Relaxed structures from a DFT study of an N dangling bond (backed by three Ga) near the interface of SiO2 on GaN(1-100)

They can include metastable forms and reference structures, such as a clean host or a free molecule. Learned potentials proposed many of the starting structures, and made any amorphous part.

A periodic cell (Ga80H3N80O70Si35, charge +2, net moment 1 μB), relaxed in r2SCAN:
268
Lattice="12.7344 0 0 0 10.3688 0 -0.7418 0.9081 25.2844" pbc="T T T"
N 10.885 4.706 0.42
Ga 10.898 2.73 0.593
N 4.562 4.839 0.613
Ga 10.92 7.94 0.646
Ga 1.387 8.028 0.595
N 10.843 9.89 0.64
N 1.456 10.021 0.598
Ga 1.397 2.76 0.676
N 7.705 4.609 0.702
Ga 7.732 8.016 0.691
Ga 4.583 2.878 0.792
Ga 4.547 8.062 0.802
N 4.618 10.011 0.831
Ga 7.725 2.696 0.941
N 1.381 4.682 0.87
N 7.691 9.985 0.904
Ga 12.511 0.223 1.488
Ga 9.327 5.361 1.543
Ga 12.449 5.434 1.469
N 12.499 2.171 1.576
Ga 6.161 5.422 1.643
Ga 2.983 5.487 1.597
N 9.335 7.308 1.631
N 12.537 7.377 1.588
Ga 9.34 0.209 1.718
Ga 2.979 0.267 1.689
N 2.98 2.216 1.687
N 9.397 2.153 1.728
N 2.917 7.42 1.676
N 6.154 7.365 1.687
Ga 6.142 0.265 1.836
N 6.103 2.204 1.832
Ga 12.502 2.814 3.408
N 9.338 4.767 3.424
N 12.49 4.778 3.365
Ga 12.523 7.999 3.421
N 12.518 9.962 3.381
Ga 2.96 2.846 3.497
Ga 9.364 2.815 3.518
N 2.971 4.802 3.451
N 6.144 4.795 3.496
Ga 2.932 8.017 3.5
Ga 6.152 7.993 3.518
Ga 9.342 7.965 3.461
N 9.344 9.922 3.528
N 2.957 9.972 3.507
Ga 6.14 2.846 3.602
N 6.141 9.942 3.616
Ga 1.343 5.419 4.333
Ga 10.93 5.413 4.348
Ga 1.343 0.242 4.364
Ga 7.764 0.22 4.448
Ga 10.954 0.215 4.375
N 1.349 2.197 4.385
N 10.954 2.171 4.418
Ga 4.546 5.437 4.401
Ga 7.76 5.414 4.384
N 1.347 7.37 4.42
N 4.532 7.381 4.432
N 7.755 7.358 4.426
N 10.948 7.361 4.397
Ga 4.532 0.24 4.452
N 4.529 2.193 4.465
N 7.766 2.179 4.454
Ga 1.352 2.828 6.211
Ga 10.931 2.82 6.232
N 1.354 4.782 6.201
N 7.754 4.776 6.24
N 10.926 4.775 6.213
Ga 1.358 8.008 6.244
Ga 10.944 7.998 6.229
N 1.356 9.964 6.226
N 10.938 9.952 6.235
Ga 4.544 2.834 6.269
Ga 7.76 2.822 6.266
N 4.551 4.787 6.252
Ga 4.538 8.008 6.261
Ga 7.752 7.999 6.251
N 4.536 9.959 6.287
N 7.752 9.951 6.285
Ga 2.94 5.424 7.13
Ga 6.159 5.416 7.145
Ga 12.508 5.417 7.142
Ga 2.937 10.603 7.15
Ga 6.147 10.599 7.148
Ga 12.512 10.598 7.147
N 2.94 2.186 7.159
N 6.154 2.185 7.176
N 9.348 2.181 7.196
N 12.511 2.182 7.168
Ga 9.347 5.411 7.152
N -0.209 7.369 7.215
N 2.941 7.377 7.213
N 6.14 7.367 7.174
N 9.356 7.363 7.169
Ga 9.352 10.596 7.16
Ga -0.243 2.831 8.976
Ga 2.948 2.835 8.961
Ga 6.166 2.833 8.987
Ga 9.335 2.825 9.02
N -0.229 4.785 9.004
N 2.942 4.788 8.984
N 6.163 4.783 9.005
N 9.345 4.773 9.012
Ga 2.941 8.012 9.048
Ga 6.144 7.998 8.993
Ga 9.361 8.004 8.986
N 6.144 9.949 8.995
N -0.229 9.951 9.007
N 2.944 9.964 9.015
N 9.338 9.96 9.013
Ga -0.203 8 9.05
N 1.359 2.17 9.879
N 4.555 2.174 9.882
Ga 1.357 5.448 9.905
Ga 4.55 5.428 9.861
Ga 7.763 5.393 9.936
N 7.754 7.346 9.875
Ga 1.341 10.583 9.891
Ga 4.564 10.592 9.857
Ga 7.729 10.616 9.884
Ga 10.925 10.604 9.921
N 7.731 2.199 9.971
N 10.924 2.192 9.959
Ga 10.92 5.404 9.955
N 4.541 7.381 9.982
N 10.94 7.359 9.97
N 1.388 7.396 10.096
Ga 1.329 2.89 11.635
Ga 7.775 8.015 11.646
Ga 4.576 2.859 11.659
N 1.349 4.835 11.735
N 4.551 4.8 11.685
N 7.692 9.962 11.705
Ga 7.72 2.826 11.818
Ga 10.924 2.848 11.784
N 7.782 4.766 11.818
N 10.903 4.792 11.819
Ga 4.572 7.976 11.819
Ga 10.941 7.993 11.784
N 1.365 9.917 11.803
N 4.537 9.934 11.761
N 10.934 9.945 11.753
Ga 1.371 7.973 12.004
Ga 2.947 10.718 12.352
N 2.941 2.224 12.532
N -0.175 2.147 12.628
N 6.239 7.318 12.627
Ga 9.312 10.582 12.61
N 6.081 2.124 12.742
N 9.33 2.141 12.665
Ga 6.146 5.341 12.659
Ga 2.969 5.376 12.654
N 9.305 7.42 12.673
Ga 6.146 10.548 12.687
Ga -0.247 10.561 12.728
Ga -0.236 5.365 12.781
Ga 9.344 5.435 12.825
N -0.254 7.323 12.938
N 3.098 7.366 13.094
H 9.36 2.412 13.651
Si 2.885 2.846 14.199
O 2.911 4.431 14.183
O 5.932 4.386 14.198
O 9.053 9.781 14.201
Si 0.029 2.749 14.265
O -0.134 4.336 14.279
Si 6.361 7.888 14.267
Si 9.198 8.19 14.27
O 5.91 9.476 14.256
O -0.17 9.625 14.292
Si 5.742 2.809 14.352
Si 12.148 8.095 14.544
O 9.54 5.091 14.6
O 1.507 2.239 14.777
O 4.253 2.265 14.816
Si 3.613 7.437 14.813
O 7.806 7.6 14.916
O 5.177 7.039 14.979
O 10.594 7.823 14.957
H 4.738 9.445 15.012
O 11.633 1.926 15.065
O 6.64 2.107 15.455
O 3.855 9.066 15.53
O 2.737 6.584 15.82
O 0.135 7.412 15.803
Si 9.388 4.73 16.166
O 7.921 4.115 16.399
Si 11.385 2.313 16.621
O 10.419 3.576 16.622
Si 7.311 2.697 16.809
O 8.305 1.484 17.098
O 0.078 2.736 17.235
O 9.575 5.892 17.265
Si 3.905 9.277 17.299
O 10.815 1.054 17.443
Si 0.046 7.653 17.421
Si 2.751 6.494 17.473
O 2.706 10.32 17.477
O 0.312 9.241 17.603
O 3.677 7.783 17.824
O 1.244 6.706 17.982
O 5.263 9.772 17.996
O 6.374 2.99 18.067
O 3.407 5.174 18.099
Si 9.38 1.079 18.201
O 11.438 7.317 18.212
Si 1.409 10.054 18.451
Si 10.084 6.545 18.655
Si 0.449 2.576 18.805
O 9.037 10.01 18.764
O 0.885 1.049 19.076
O 1.634 3.576 19.108
O 4.154 2.849 19.241
O 8.897 7.509 19.165
O 9.393 2.236 19.332
Si 3.123 4.082 19.294
Si 5.736 2.627 19.499
O 1.911 9.061 19.587
Si 5.635 9.928 19.627
O 11.927 2.971 19.708
Si 8.547 8.922 19.839
O 6.045 1.093 19.861
O 10.433 5.602 19.939
O 6.928 9.033 20.018
Si 10.597 2.401 20.417
O 4.312 9.615 20.515
O 6.321 3.508 20.718
O 3.238 4.702 20.763
O 3.321 7.258 20.804
Si 2.92 8.804 20.808
O 10.927 0.914 20.919
O 8.177 5.334 21.168
O 5.525 5.942 21.224
O 9.408 9.136 21.205
Si 9.774 5.078 21.34
O 10.102 3.494 21.486
Si 6.686 4.848 21.544
Si 3.92 5.951 21.492
O 12.046 8.983 21.759
Si 10.716 9.928 21.78
O 2.038 9.136 22.097
O 10.359 5.766 22.714
Si 0.569 9.283 22.778
O 3.488 5.859 23.056
O 0.316 10.873 23.094
O 6.665 4.692 23.162
O 10.53 10.452 23.289
O 2.628 0.868 23.843
O 8.206 11.044 23.822
O 8.267 6.594 23.942
O 5.424 11.07 23.887
Si 9.876 6.47 24.102
O 5.625 6.837 24.149
O 0.545 8.434 24.144
Si 9.739 1.044 24.279
Si 1.093 1.273 24.253
Si 6.888 5.859 24.255
O 10.081 2.609 24.363
O 0.787 2.838 24.358
Si 4.027 6.644 24.352
O 10.427 7.936 24.365
Si 6.856 1.173 24.542
Si 4.025 1.297 24.498
O 4.062 2.893 24.537
O 3.466 8.124 24.515
H 7.056 8.727 24.469
O 6.947 2.747 24.659

A periodic cell (Ga80H3N80O70Si35, charge +1, net moment 2 μB), relaxed in r2SCAN:
268
Lattice="12.7344 0 0 0 10.3688 0 -0.7418 0.9081 25.2844" pbc="T T T"
N 10.892 4.707 0.413
Ga 10.908 2.732 0.588
N 4.578 4.846 0.624
Ga 10.937 7.944 0.645
Ga 1.395 8.035 0.596
N 10.852 9.892 0.644
N 1.465 10.029 0.6
Ga 1.406 2.768 0.677
N 7.714 4.614 0.697
Ga 7.739 8.025 0.73
Ga 4.593 2.886 0.795
Ga 4.55 8.068 0.805
N 4.626 10.016 0.833
Ga 7.735 2.703 0.941
N 1.393 4.69 0.867
N 7.699 9.985 0.909
Ga 12.523 0.23 1.493
Ga 9.338 5.36 1.541
Ga 12.459 5.439 1.469
N 12.508 2.178 1.574
Ga 2.992 5.494 1.602
N 9.345 7.312 1.628
N 12.547 7.382 1.589
Ga 9.355 0.217 1.722
Ga 2.986 0.276 1.692
N 2.99 2.224 1.686
N 9.407 2.159 1.726
Ga 6.173 5.424 1.65
N 2.925 7.428 1.678
N 6.162 7.371 1.69
Ga 6.146 0.274 1.84
N 6.114 2.21 1.833
Ga 12.512 2.823 3.41
N 2.981 4.811 3.449
N 9.348 4.776 3.419
N 12.5 4.786 3.36
Ga 12.534 8.007 3.425
N 12.529 9.97 3.378
Ga 9.374 2.824 3.521
Ga 2.969 2.855 3.501
N 6.155 4.804 3.496
Ga 2.94 8.026 3.506
Ga 6.158 8.004 3.532
Ga 9.353 7.975 3.472
N 9.353 9.93 3.528
N 2.967 9.982 3.506
Ga 6.151 2.855 3.608
N 6.15 9.951 3.616
Ga 1.353 5.427 4.34
Ga 10.967 0.225 4.381
Ga 1.353 0.251 4.371
N 1.358 2.207 4.38
N 7.777 2.189 4.45
N 10.964 2.18 4.413
Ga 4.555 5.444 4.409
Ga 7.771 5.422 4.391
Ga 10.942 5.42 4.352
N 1.356 7.379 4.417
N 4.542 7.39 4.43
N 7.765 7.368 4.423
N 10.957 7.37 4.391
Ga 7.773 0.232 4.455
Ga 4.539 0.251 4.459
N 4.539 2.203 4.461
Ga 1.362 2.837 6.217
Ga 10.941 2.83 6.238
N 1.364 4.792 6.195
N 4.561 4.796 6.247
N 7.763 4.786 6.235
N 10.936 4.786 6.204
Ga 10.955 8.009 6.237
N 1.368 9.974 6.218
N 10.952 9.962 6.228
Ga 4.554 2.844 6.276
Ga 7.769 2.833 6.273
Ga 1.369 8.018 6.252
Ga 4.547 8.019 6.272
Ga 7.76 8.01 6.263
N 4.546 9.968 6.281
N 7.76 9.961 6.281
N 2.95 2.195 7.149
Ga 2.95 5.433 7.139
Ga 12.518 5.426 7.149
N 6.163 2.196 7.167
N 9.358 2.192 7.185
N 12.521 2.191 7.159
Ga 6.168 5.428 7.156
Ga 9.357 5.421 7.158
N -0.2 7.378 7.207
N 2.952 7.385 7.205
N 6.149 7.378 7.171
N 9.366 7.372 7.16
Ga -0.206 10.607 7.159
Ga 2.946 10.612 7.162
Ga 6.152 10.61 7.162
Ga 9.366 10.606 7.16
Ga -0.228 2.836 8.984
Ga 2.959 2.84 8.97
Ga 6.17 2.841 8.996
Ga 9.344 2.834 9.024
N -0.221 4.791 8.993
N 2.953 4.795 8.974
N 6.171 4.793 8.996
N 9.353 4.783 9.001
Ga 6.145 8.012 9.011
Ga 9.371 8.014 8.992
N -0.204 9.962 8.999
N 2.956 9.968 9
N 6.146 9.963 8.989
N 9.355 9.969 8.992
Ga -0.183 8.012 9.061
Ga 2.954 8.021 9.062
N 1.369 2.175 9.863
N 4.565 2.184 9.866
N 10.933 2.197 9.945
Ga 4.558 5.438 9.877
Ga 7.77 5.404 9.942
Ga 1.368 5.452 9.912
N 7.764 7.357 9.865
Ga 1.377 10.585 9.933
Ga 4.554 10.598 9.9
Ga 7.742 10.624 9.878
Ga 10.944 10.608 9.916
N 7.742 2.209 9.956
Ga 10.93 5.41 9.956
N 4.55 7.389 9.982
N 10.952 7.364 9.955
N 1.399 7.398 10.084
Ga 1.367 2.87 11.641
Ga 4.559 2.847 11.666
N 1.359 4.828 11.722
N 4.559 4.8 11.682
Ga 7.773 8.029 11.653
N 10.948 9.948 11.73
N 4.537 9.951 11.731
N 7.724 9.975 11.675
Ga 7.716 2.833 11.82
Ga 10.937 2.847 11.783
N 7.785 4.774 11.803
N 10.907 4.793 11.806
Ga 4.575 8.011 11.85
Ga 10.955 7.998 11.78
N 1.388 9.925 11.774
Ga 1.407 7.997 12.024
N 2.949 2.216 12.518
N -0.166 2.141 12.614
N 9.337 2.145 12.649
N 6.247 7.33 12.619
Ga 9.325 10.581 12.601
N 6.089 2.137 12.723
Ga 2.981 5.406 12.658
Ga 6.147 5.373 12.661
N 9.319 7.419 12.657
Ga -0.215 10.546 12.703
Ga 6.148 10.547 12.671
Ga 2.967 10.626 12.67
Ga -0.218 5.363 12.763
Ga 9.344 5.438 12.818
N -0.245 7.317 12.914
N 3.095 7.365 13.103
H 9.366 2.418 13.635
Si 2.89 2.854 14.169
O 2.88 4.439 14.158
O 5.971 4.403 14.188
O 6.085 9.539 14.19
O 9.152 9.775 14.195
H 2.936 10.237 14.179
Si 0.033 2.747 14.252
Si 5.753 2.828 14.335
O -0.176 4.331 14.261
Si 6.368 7.966 14.268
Si 9.215 8.18 14.266
O -0.205 9.61 14.273
Si 12.153 8.073 14.525
O 9.491 5.038 14.587
O 1.508 2.269 14.775
O 4.266 2.329 14.816
Si 3.618 7.481 14.886
O 7.825 7.598 14.898
O 10.606 7.762 14.947
O 5.198 7.092 14.962
O 11.642 1.915 15.055
O 6.666 2.138 15.434
O 3.649 8.944 15.648
O 2.835 6.452 15.842
O 0.166 7.379 15.765
Si 9.372 4.713 16.162
O 7.908 4.129 16.48
Si 11.375 2.293 16.605
O 10.398 3.547 16.607
Si 7.284 2.698 16.818
O 8.267 1.477 17.122
O 0.054 2.715 17.249
O 9.609 5.883 17.246
Si 3.884 9.198 17.27
O 10.791 1.036 17.427
Si 0.092 7.602 17.387
Si 2.781 6.43 17.48
O 0.385 9.185 17.564
O 2.776 10.321 17.632
O 1.246 6.61 17.949
O 3.635 7.734 17.933
O 5.276 9.665 17.977
O 6.322 2.961 18.07
Si 9.364 1.076 18.197
O 3.422 5.116 18.16
O 11.474 7.304 18.194
Si 1.425 10.007 18.476
Si 10.114 6.544 18.628
Si 0.433 2.521 18.809
O 9.031 10.019 18.794
O 0.813 0.982 19.081
O 1.639 3.49 19.126
O 8.93 7.508 19.148
O 9.394 2.237 19.329
O 4.15 2.804 19.341
Si 3.111 4.03 19.336
Si 5.735 2.568 19.513
Si 5.623 9.861 19.583
O 11.93 2.952 19.731
O 1.828 9.008 19.655
O 6.045 1.028 19.841
Si 8.545 8.903 19.838
O 10.437 5.6 19.929
O 6.928 8.986 20.027
Si 10.588 2.396 20.417
O 4.302 9.565 20.496
O 6.361 3.439 20.737
O 3.172 4.66 20.812
Si 2.908 8.774 20.812
O 10.899 0.912 20.945
O 3.298 7.226 20.87
O 8.166 5.33 21.159
O 5.495 5.866 21.218
O 9.409 9.107 21.214
Si 9.767 5.078 21.319
O 10.09 3.495 21.485
Si 6.686 4.805 21.534
Si 3.893 5.901 21.51
O 12.053 8.983 21.768
Si 10.71 9.912 21.781
O 2.062 9.141 22.13
O 10.345 5.766 22.705
Si 0.582 9.286 22.777
O 3.504 5.818 23.092
O 0.319 10.877 23.101
O 6.685 4.692 23.165
O 10.531 10.428 23.301
O 2.635 0.882 23.849
O 8.211 11.033 23.83
O 5.432 11.068 23.893
O 8.27 6.622 23.951
Si 9.88 6.472 24.092
O 5.639 6.852 24.148
O 0.547 8.44 24.149
Si 6.898 5.864 24.247
Si 9.749 1.036 24.278
Si 1.098 1.28 24.253
O 10.086 2.602 24.362
O 0.793 2.846 24.36
Si 4.041 6.642 24.358
O 10.44 7.933 24.368
Si 6.863 1.174 24.543
Si 4.033 1.302 24.5
O 4.084 2.897 24.543
O 3.478 8.122 24.52
H 7.068 8.728 24.492
O 6.961 2.746 24.662

A periodic cell (Ga80H3N80O70Si35, net moment 1 μB), relaxed in HSE06:
268
Lattice="12.7344 0 0 0 10.3688 0 -0.7418 0.9081 25.2844" pbc="T T T"
N 10.892 4.703 0.422
Ga 10.906 2.727 0.599
N 4.576 4.835 0.635
Ga 1.394 8.037 0.603
N 10.849 9.89 0.649
N 1.462 10.033 0.607
Ga 1.405 2.759 0.693
N 7.714 4.61 0.702
Ga 10.927 7.939 0.654
Ga 7.738 8.018 0.701
Ga 4.592 2.876 0.808
Ga 4.556 8.057 0.804
N 4.625 10.009 0.833
Ga 7.731 2.697 0.944
N 1.391 4.687 0.879
N 7.697 9.988 0.909
Ga 12.517 0.228 1.502
Ga 9.334 5.364 1.547
Ga 12.453 5.44 1.479
N 12.505 2.176 1.58
Ga 2.997 5.495 1.612
N 9.342 7.312 1.631
N 12.545 7.383 1.591
Ga 9.346 0.213 1.725
Ga 2.989 0.271 1.697
N 2.989 2.219 1.692
N 9.403 2.158 1.728
Ga 6.174 5.425 1.654
N 2.924 7.428 1.676
N 6.16 7.368 1.69
Ga 6.148 0.268 1.841
N 6.114 2.207 1.837
Ga 12.509 2.822 3.417
N 9.347 4.775 3.42
N 12.498 4.786 3.363
Ga 12.532 8.006 3.429
N 12.528 9.969 3.38
Ga 9.372 2.822 3.523
Ga 2.969 2.852 3.506
N 2.98 4.81 3.452
N 6.155 4.802 3.496
Ga 2.943 8.024 3.508
Ga 6.159 7.999 3.527
Ga 9.351 7.971 3.468
N 9.352 9.929 3.526
N 2.967 9.98 3.506
Ga 6.15 2.852 3.61
N 6.149 9.948 3.613
Ga 1.352 5.426 4.343
Ga 1.353 0.249 4.373
Ga 10.963 0.222 4.383
N 1.357 2.206 4.38
N 7.776 2.187 4.449
N 10.961 2.18 4.412
Ga 4.555 5.443 4.411
Ga 7.77 5.422 4.393
Ga 10.939 5.42 4.354
N 1.356 7.378 4.414
N 4.542 7.388 4.428
N 7.764 7.366 4.423
N 10.956 7.369 4.391
Ga 4.541 0.246 4.461
Ga 7.771 0.227 4.455
N 4.539 2.201 4.461
Ga 1.363 2.835 6.219
Ga 10.941 2.828 6.238
N 1.364 4.791 6.195
N 4.561 4.795 6.245
N 7.763 4.785 6.234
N 10.936 4.785 6.204
Ga 10.956 8.008 6.235
N 1.368 9.973 6.214
N 10.951 9.962 6.224
Ga 4.553 2.84 6.276
Ga 7.768 2.83 6.272
Ga 1.371 8.016 6.251
Ga 4.547 8.017 6.269
Ga 7.759 8.009 6.26
N 4.546 9.967 6.276
N 7.76 9.961 6.277
N 2.95 2.195 7.146
Ga 2.951 5.431 7.139
Ga 12.518 5.425 7.148
N 6.163 2.195 7.165
N 9.357 2.191 7.182
N 12.52 2.191 7.155
Ga 6.167 5.426 7.155
Ga 9.357 5.42 7.156
N -0.199 7.378 7.203
N 2.952 7.384 7.201
N 6.149 7.377 7.168
N 9.366 7.372 7.157
Ga -0.206 10.604 7.157
Ga 2.947 10.608 7.162
Ga 6.151 10.606 7.162
Ga 9.364 10.603 7.158
Ga -0.223 2.834 8.98
Ga 2.96 2.835 8.968
Ga 6.166 2.839 8.992
Ga 9.344 2.832 9.021
N -0.22 4.791 8.99
N 2.954 4.793 8.971
N 6.171 4.792 8.993
N 9.354 4.783 8.997
Ga 6.144 8.014 9.006
Ga 9.371 8.014 8.987
N -0.204 9.963 8.989
N 2.955 9.969 8.99
N 6.146 9.964 8.983
N 9.354 9.97 8.988
Ga -0.18 8.014 9.055
Ga 2.956 8.023 9.057
N 1.369 2.176 9.859
N 4.566 2.184 9.864
N 7.741 2.21 9.95
N 10.935 2.199 9.938
Ga 4.558 5.438 9.873
Ga 7.769 5.404 9.936
Ga 10.93 5.411 9.95
Ga 1.37 5.453 9.906
N 7.766 7.357 9.858
N 10.954 7.365 9.949
Ga 1.379 10.579 9.934
Ga 4.551 10.592 9.905
Ga 7.739 10.622 9.872
Ga 10.947 10.607 9.907
N 4.55 7.389 9.977
N 1.4 7.398 10.077
Ga 1.376 2.869 11.636
Ga 7.774 8.033 11.642
Ga 4.554 2.844 11.664
N 1.361 4.832 11.715
N 4.562 4.801 11.675
N 4.533 9.957 11.724
N 7.722 9.978 11.669
N 10.949 9.952 11.721
Ga 7.715 2.832 11.812
Ga 10.942 2.847 11.775
N 7.788 4.774 11.795
N 10.906 4.795 11.802
Ga 4.576 8.022 11.842
Ga 10.958 8.004 11.771
N 1.385 9.93 11.756
Ga 1.411 8.011 12.012
N 2.95 2.225 12.514
N -0.163 2.145 12.61
N 9.339 2.145 12.636
Ga 6.147 5.374 12.648
N 6.251 7.331 12.604
N 9.321 7.421 12.644
Ga 9.326 10.58 12.587
N 6.092 2.138 12.72
Ga -0.213 5.367 12.747
Ga 2.985 5.408 12.651
Ga -0.202 10.544 12.689
Ga 6.135 10.543 12.66
Ga 2.961 10.613 12.713
Ga 9.342 5.44 12.809
N -0.242 7.321 12.903
N 3.103 7.366 13.099
H 9.368 2.415 13.619
O 2.884 4.442 14.149
Si 0.039 2.76 14.24
Si 2.894 2.858 14.156
O -0.185 4.338 14.246
O 5.985 4.403 14.174
Si 6.375 7.964 14.248
Si 9.218 8.18 14.249
O 6.097 9.532 14.179
O 9.161 9.772 14.182
H 2.885 10.278 14.195
Si 5.754 2.835 14.324
O -0.227 9.611 14.261
Si 12.149 8.076 14.508
O 9.457 5.047 14.589
O 1.508 2.297 14.776
O 4.271 2.348 14.811
O 5.213 7.075 14.936
Si 3.637 7.48 14.879
O 7.83 7.602 14.882
O 10.605 7.756 14.931
O 11.653 1.93 15.051
O 6.663 2.158 15.439
O 3.694 8.912 15.676
O 2.852 6.449 15.833
O 0.16 7.386 15.753
Si 9.351 4.722 16.158
O 7.89 4.149 16.503
Si 11.36 2.305 16.59
O 10.372 3.547 16.584
Si 7.26 2.719 16.825
O 8.236 1.502 17.155
O 0.02 2.731 17.267
O 9.604 5.878 17.255
Si 3.898 9.16 17.282
O 10.766 1.043 17.396
Si 0.097 7.584 17.372
Si 2.786 6.413 17.464
O 0.401 9.158 17.581
O 2.793 10.289 17.641
O 1.246 6.584 17.921
O 3.631 7.705 17.955
O 5.282 9.628 18.003
O 6.288 2.98 18.07
O 3.418 5.095 18.142
Si 9.36 1.095 18.195
O 11.483 7.284 18.183
Si 1.442 9.985 18.479
Si 10.116 6.55 18.625
Si 0.435 2.506 18.808
O 9.03 10.044 18.803
O 0.813 0.965 19.053
O 1.655 3.457 19.107
O 8.944 7.533 19.135
O 9.429 2.253 19.323
Si 3.103 4.04 19.339
O 4.16 2.836 19.408
Si 5.742 2.577 19.525
Si 5.63 9.863 19.596
O 1.849 9.009 19.673
O 6.046 1.033 19.826
O 11.964 2.94 19.769
Si 8.555 8.92 19.839
O 10.43 5.62 19.936
O 6.941 9 20.042
Si 10.604 2.406 20.428
O 4.314 9.59 20.52
O 6.406 3.422 20.743
O 3.106 4.716 20.794
Si 2.923 8.797 20.839
O 3.34 7.264 20.935
O 10.89 0.924 20.965
O 8.166 5.338 21.161
O 5.478 5.814 21.222
O 9.422 9.114 21.209
Si 9.766 5.092 21.325
O 10.097 3.512 21.48
Si 6.696 4.792 21.544
Si 3.882 5.899 21.529
O 12.057 9.002 21.775
Si 10.711 9.922 21.794
O 2.059 9.177 22.138
O 10.343 5.77 22.712
Si 0.581 9.306 22.787
O 3.495 5.79 23.107
O 0.313 10.892 23.114
O 6.707 4.685 23.168
O 10.521 10.427 23.311
O 8.21 11.045 23.835
O 2.629 0.889 23.858
O 5.427 11.073 23.897
O 8.273 6.608 23.959
Si 9.879 6.467 24.107
O 5.63 6.817 24.142
O 0.551 8.457 24.151
Si 9.743 1.036 24.291
Si 1.096 1.286 24.267
Si 6.901 5.856 24.256
O 10.087 2.598 24.373
O 0.792 2.849 24.371
Si 4.038 6.619 24.369
O 10.439 7.923 24.381
Si 4.031 1.301 24.509
O 3.48 8.096 24.527
H 7.038 8.733 24.471
Si 6.859 1.171 24.552
O 4.075 2.893 24.553
O 6.948 2.742 24.667
